Relaxed crystal structures

Mg2CdTe3 (Imm2), relaxed in r2SCAN+rVV10:
{"group": "Imm2", "cell": {"a": 4.579, "b": 13.721, "c": 6.45}, "sites": [["Cd", "2a", 0, 0, 0], ["Mg", "4d", 0, 0.3329, -0.0016], ["Te", "2b", 0, 0.5, 0.2429], ["Te", "4d", 0, 0.1687, 0.2524]]}

CdBe2Te3 (Cc), relaxed in r2SCAN+rVV10:
{"group": "Cc", "cell": {"a": 7.234, "b": 12.627, "c": 7.179, "beta": 108.52}, "sites": [["Cd", "4a", 0, 0.0863, 0], ["Be", "4a", -0.0012, 0.4162, -0.0082], ["Be", "4a", -0.0051, 0.7421, -0.0098], ["Te", "4a", 0.4064, 0.0797, 0.1296], ["Te", "4a", 0.3505, 0.3963, 0.0927], ["Te", "4a", 0.3562, 0.769, 0.1257]]}

CdBe2Te3 (Cmc21), relaxed in r2SCAN+rVV10:
{"group": "Cmc2_1", "cell": {"a": 12.514, "b": 7.236, "c": 6.842}, "sites": [["Cd", "4a", 0, 0.1743, 0.5], ["Be", "8b", 0.1719, 0.3407, 0.0009], ["Te", "4a", 0, 0.2057, 0.9092], ["Te", "8b", 0.1858, 0.3496, 0.3606]]}

Li2CdTe2 (P3m1), relaxed in r2SCAN+rVV10:
{"group": "P3m1", "cell": {"a": 4.537, "c": 7.321}, "sites": [["Li", "1a", 0, 0, 0], ["Li", "1c", "2/3", "1/3", 0.2929], ["Cd", "1b", "1/3", "2/3", 0.5518], ["Te", "1b", "1/3", "2/3", 0.1657], ["Te", "1c", "2/3", "1/3", 0.7017]]}

NaLiCdTe2 (P3m1), relaxed in r2SCAN+rVV10:
{"group": "P3m1", "cell": {"a": 4.604, "c": 7.644}, "sites": [["Na", "1a", 0, 0, 0], ["Li", "1c", "2/3", "1/3", 0.3257], ["Cd", "1b", "1/3", "2/3", 0.586], ["Te", "1b", "1/3", "2/3", 0.2214], ["Te", "1c", "2/3", "1/3", 0.7292]]}

Cd2Al2Te5 (C2), relaxed in r2SCAN+rVV10:
{"group": "I2", "cell": {"a": 9.553, "b": 6.222, "c": 9.926, "beta": 92.09}, "sites": [["Cd", "4c", 0.2085, 0, 0.3969], ["Al", "4c", 0.3951, -0.0342, 0.7957], ["Te", "4c", 0.0781, 0.2238, 0.1843], ["Te", "4c", 0.1813, 0.7535, 0.8884], ["Te", "2b", 0, 0.7042, 0.5]]}

CdBe2Te3 (Cc), relaxed in r2SCAN+rVV10:
{"group": "Cc", "cell": {"a": 12.585, "b": 7.224, "c": 13.645, "beta": 90.05}, "sites": [["Cd", "4a", 0, -0.006, 0], ["Be", "4a", 0.3439, -0.0015, 0.0012], ["Be", "4a", 0.6718, -0.0045, 0.0012], ["Cd", "4a", 0.1734, 0.8407, 0.2474], ["Be", "4a", 0.5038, 0.8496, 0.2508], ["Be", "4a", 0.8296, 0.8339, 0.2515], ["Te", "4a", 0.983, 0.0234, 0.2048], ["Te", "4a", 0.3553, 0.0228, 0.1807], ["Te", "4a", 0.6688, 0.9752, 0.1812], ["Te", "4a", 0.19, 0.8236, 0.4506], ["Te", "4a", 0.5072, 0.874, 0.4321], ["Te", "4a", 0.8182, 0.8163, 0.434]]}

CdBe2Te3 (P42/mnm), relaxed in r2SCAN+rVV10:
{"group": "P4_2/mnm", "cell": {"a": 7.177, "c": 12.652}, "sites": [["Cd", "4f", 0.1753, 0.1753, 0], ["Be", "8j", 0.1653, 0.1653, 0.3302], ["Te", "4g", 0.2206, 0.7794, 0], ["Te", "8j", 0.3217, 0.3217, 0.1853]]}
